Relaxed point defects in Ti3Al (P63/mmc)

Each is one defect in a periodic cell, named by the atoms that it adds and removes. Nearby atoms may have rearranged, and its site needn't be the most stable one. Unless it was free, the lattice is the bulk crystal's, which may come from another functional.

One Ti vacancy (Al12Ti35), relaxed in PBEsol:
47
Lattice="0 -9.851 0 -8.5312 4.9255 0 14.2187 -24.6274 -9.2155" pbc="T T T"
Ti 9.927 -28.611 -8.064
Al 5.658 -26.293 -8.062
Al 11.404 -26.293 -8.065
Ti 4.314 -23.813 -8.063
Ti 7.138 -23.772 -8.061
Ti 9.924 -23.772 -8.066
Ti 5.708 -21.359 -8.068
Ti 11.354 -21.359 -8.059
Al 8.531 -21.291 -8.064
Ti 4.217 -18.887 -8.064
Ti 7.135 -18.76 -8.063
Al 5.701 -22.999 -5.769
Ti 8.527 -22.953 -5.758
Ti 1.43 -20.582 -5.798
Ti 4.224 -20.555 -5.759
Ti 7.132 -20.522 -5.763
Al 2.829 -18.07 -5.768
Ti 5.67 -18.052 -5.752
Ti 7.099 -15.652 -5.791
Ti 1.399 -15.598 -5.765
Ti 4.307 -15.628 -5.757
Al 8.533 -18.071 -5.733
Ti 2.863 -13.132 -5.747
Ti 4.296 -13.954 -3.452
Al -2.844 -11.498 -3.456
Ti 0.002 -11.516 -3.489
Al 2.837 -11.5 -3.46
Ti -1.452 -9.028 -3.459
Ti 1.443 -9.038 -3.475
Ti 4.241 -9.026 -3.47
Ti -2.844 -6.603 -3.456
Al 0.006 -6.575 -3.451
Ti 2.842 -16.441 -3.423
Ti -1.397 -13.951 -3.442
Ti 1.401 -13.964 -3.436
Ti -1.463 -10.702 -1.155
Ti -5.684 -8.176 -1.154
Ti -0.019 -8.206 -1.164
Ti -1.38 -5.779 -1.152
Al -5.689 -3.295 -1.179
Ti -2.826 -3.276 -1.16
Ti 1.445 -10.672 -1.147
Al -2.857 -8.223 -1.143
Ti 1.413 -5.806 -1.114
Ti -4.288 -5.745 -1.148
Al 0.015 -3.294 -1.143
Ti -4.256 -0.875 -1.12

One Al vacancy (Al11Ti36), relaxed in PBEsol:
47
Lattice="0 -9.851 0 -8.5312 4.9255 0 14.2187 -24.6274 -9.2155" pbc="T T T"
Ti 9.94 -28.76 -8.061
Ti 8.55 -26.295 -8.058
Ti 5.705 -26.202 -8.057
Al 11.375 -26.221 -8.064
Ti 7.085 -23.813 -8.058
Ti 9.947 -23.761 -8.066
Ti 5.591 -21.415 -8.064
Al 8.478 -21.338 -8.059
Ti 11.292 -21.344 -8.06
Ti 7.103 -18.856 -8.053
Ti 4.235 -18.829 -8.061
Ti 1.458 -20.525 -5.756
Ti 7.104 -20.522 -5.762
Al 8.542 -18.057 -5.758
Al 2.835 -18.032 -5.759
Ti 5.682 -17.984 -5.76
Ti 4.273 -15.564 -5.783
Ti 2.87 -13.07 -5.787
Al 5.689 -22.973 -5.743
Ti 8.519 -22.935 -5.75
Ti 4.244 -20.499 -5.75
Ti 1.383 -15.599 -5.745
Ti 7.115 -15.587 -5.748
Ti 2.848 -16.438 -3.451
Ti 1.406 -13.915 -3.463
Ti 4.272 -13.933 -3.502
Ti 0 -11.51 -3.465
Al 2.842 -11.475 -3.459
Ti 4.236 -8.989 -3.456
Ti -1.41 -13.93 -3.407
Al -2.849 -11.472 -3.449
Ti -1.45 -8.991 -3.441
Ti 1.439 -8.994 -3.447
Ti -2.843 -6.573 -3.442
Al -0.011 -6.54 -3.45
Ti -1.444 -10.652 -1.161
Ti -5.697 -8.157 -1.151
Al -2.858 -8.181 -1.152
Ti -4.312 -5.739 -1.156
Ti 1.431 -5.739 -1.159
Al 0.002 -3.274 -1.162
Ti -4.232 -0.824 -1.153
Ti 1.416 -10.675 -1.143
Ti -0.011 -8.13 -1.141
Ti -1.412 -5.708 -1.117
Al -5.675 -3.278 -1.142
Ti -2.823 -3.222 -1.131
